Relaxed structures: Fm-3m Ag(110) on R-3m RbSmS2(0001)

5 cells of Ag(110) on 4 of RbSmS2(0001), with [001] along [11-20]; the film is strained by +1.4% and −0.7% in the plane and −0.3% along its normal. The learned potential PET-MAD placed the film on the substrate, for up to three pairs of terminations. DFT then relaxed up to 6 Å on each side of the interface, with the rest of the substrate held and the rest of the film rigid, and the same atoms of each slab alone.

The interface (Ag40Rb12S24Sm12), relaxed in r2SCAN+rVV10:
88
Lattice="-2.0691 3.5839 0 -12.4148 -7.1677 0 0 0 48" pbc="T T F"
Rb -10.377 -3.603 6.714
Rb -4.17 -0.019 6.714
S -8.295 -4.787 8.732
S -2.087 -1.204 8.732
S -12.406 -4.772 8.769
S -6.199 -1.188 8.769
Sm -10.372 -5.986 10.208
Sm -8.263 -2.383 10.154
Sm -4.164 -2.402 10.208
Sm -2.056 1.201 10.154
S -10.332 -3.574 11.63
S -6.226 -3.592 11.626
S -4.125 0.01 11.63
S -0.019 -0.009 11.626
Rb -12.415 -4.779 13.924
Rb -8.277 -4.778 13.924
Rb -6.207 -1.195 13.924
Rb -2.069 -1.195 13.924
S -10.346 -5.973 16.234
S -8.277 -2.389 16.234
S -4.138 -2.389 16.234
S -2.069 1.195 16.234
Sm -10.346 -3.584 17.74
Sm -6.207 -3.584 17.74
Sm -4.138 0 17.74
Sm 0 0 17.74
S -12.415 -4.779 19.245
S -8.277 -4.778 19.245
S -6.207 -1.195 19.245
S -2.069 -1.195 19.245
Rb -10.346 -5.973 21.556
Rb -8.277 -2.389 21.556
Rb -4.138 -2.389 21.556
Rb -2.069 1.195 21.556
S -14.469 -3.578 23.822
S -10.357 -3.593 23.824
S -8.26 0.007 23.832
S -4.154 -0.012 23.823
Sm -10.328 -1.187 25.316
Sm -4.122 2.396 25.309
Sm -12.434 -4.793 25.359
Sm -6.228 -1.209 25.372
S -12.409 -2.39 26.817
S -8.289 -2.399 26.803
S -6.194 1.198 26.824
S -2.078 1.186 26.79
Rb -10.342 -3.59 28.848
Rb -4.104 0.012 28.849
Ag -13.493 -3.036 31.405
Ag -8.538 -0.176 31.38
Ag -6.063 1.254 31.505
Ag -3.563 2.697 31.451
Ag -11.01 -1.602 31.55
Ag -6.268 -1.254 32.737
Ag -1.288 1.621 32.726
Ag -11.237 -4.123 32.758
Ag -8.726 -2.673 32.751
Ag -3.769 0.188 32.756
Ag -13.503 -3.043 34.248
Ag -8.532 -0.173 34.239
Ag -11.016 -1.608 34.31
Ag -6.052 1.259 34.289
Ag -3.566 2.694 34.265
Ag -11.23 -4.12 35.679
Ag -8.734 -2.68 35.677
Ag -6.261 -1.252 35.671
Ag -3.772 0.185 35.678
Ag -1.291 1.618 35.667
Ag -13.5 -3.042 37.135
Ag -11.017 -1.608 37.135
Ag -8.534 -0.174 37.135
Ag -6.051 1.259 37.135
Ag -3.568 2.693 37.135
Ag -11.219 -4.114 38.548
Ag -8.736 -2.68 38.548
Ag -6.253 -1.246 38.548
Ag -3.77 0.187 38.548
Ag -1.288 1.621 38.548
Ag -13.498 -3.039 40.049
Ag -11.015 -1.606 40.049
Ag -8.532 -0.172 40.049
Ag -6.049 1.261 40.049
Ag -3.566 2.695 40.049
Ag -11.223 -4.114 41.354
Ag -8.74 -2.681 41.354
Ag -6.257 -1.247 41.354
Ag -3.774 0.186 41.354
Ag -1.292 1.62 41.354

The strained slab of Fm-3m Ag(110) alone (Ag40), relaxed in r2SCAN+rVV10:
40
Lattice="-2.0691 3.5839 0 -12.4148 -7.1677 0 0 0 23.04" pbc="T T F"
Ag -13.498 -3.043 6.581
Ag -11.015 -1.61 6.581
Ag -8.532 -0.176 6.581
Ag -6.049 1.258 6.579
Ag -3.566 2.691 6.581
Ag -11.222 -4.119 7.886
Ag -8.739 -2.685 7.887
Ag -6.256 -1.252 7.887
Ag -3.773 0.181 7.886
Ag -1.29 1.615 7.887
Ag -13.499 -3.046 9.39
Ag -11.016 -1.612 9.391
Ag -8.534 -0.179 9.391
Ag -6.05 1.254 9.39
Ag -3.568 2.689 9.391
Ag -11.223 -4.121 10.798
Ag -8.74 -2.687 10.799
Ag -6.257 -1.255 10.799
Ag -3.773 0.178 10.798
Ag -1.291 1.613 10.799
Ag -13.498 -3.047 12.242
Ag -11.015 -1.614 12.242
Ag -8.533 -0.18 12.242
Ag -6.05 1.253 12.242
Ag -3.567 2.687 12.242
Ag -11.218 -4.12 13.655
Ag -8.735 -2.686 13.655
Ag -6.252 -1.252 13.655
Ag -3.769 0.181 13.655
Ag -1.286 1.615 13.655
Ag -13.497 -3.045 15.156
Ag -11.014 -1.612 15.156
Ag -8.531 -0.178 15.156
Ag -6.048 1.255 15.156
Ag -3.565 2.689 15.156
Ag -11.222 -4.12 16.461
Ag -8.739 -2.687 16.461
Ag -6.256 -1.253 16.461
Ag -3.773 0.18 16.461
Ag -1.29 1.614 16.461
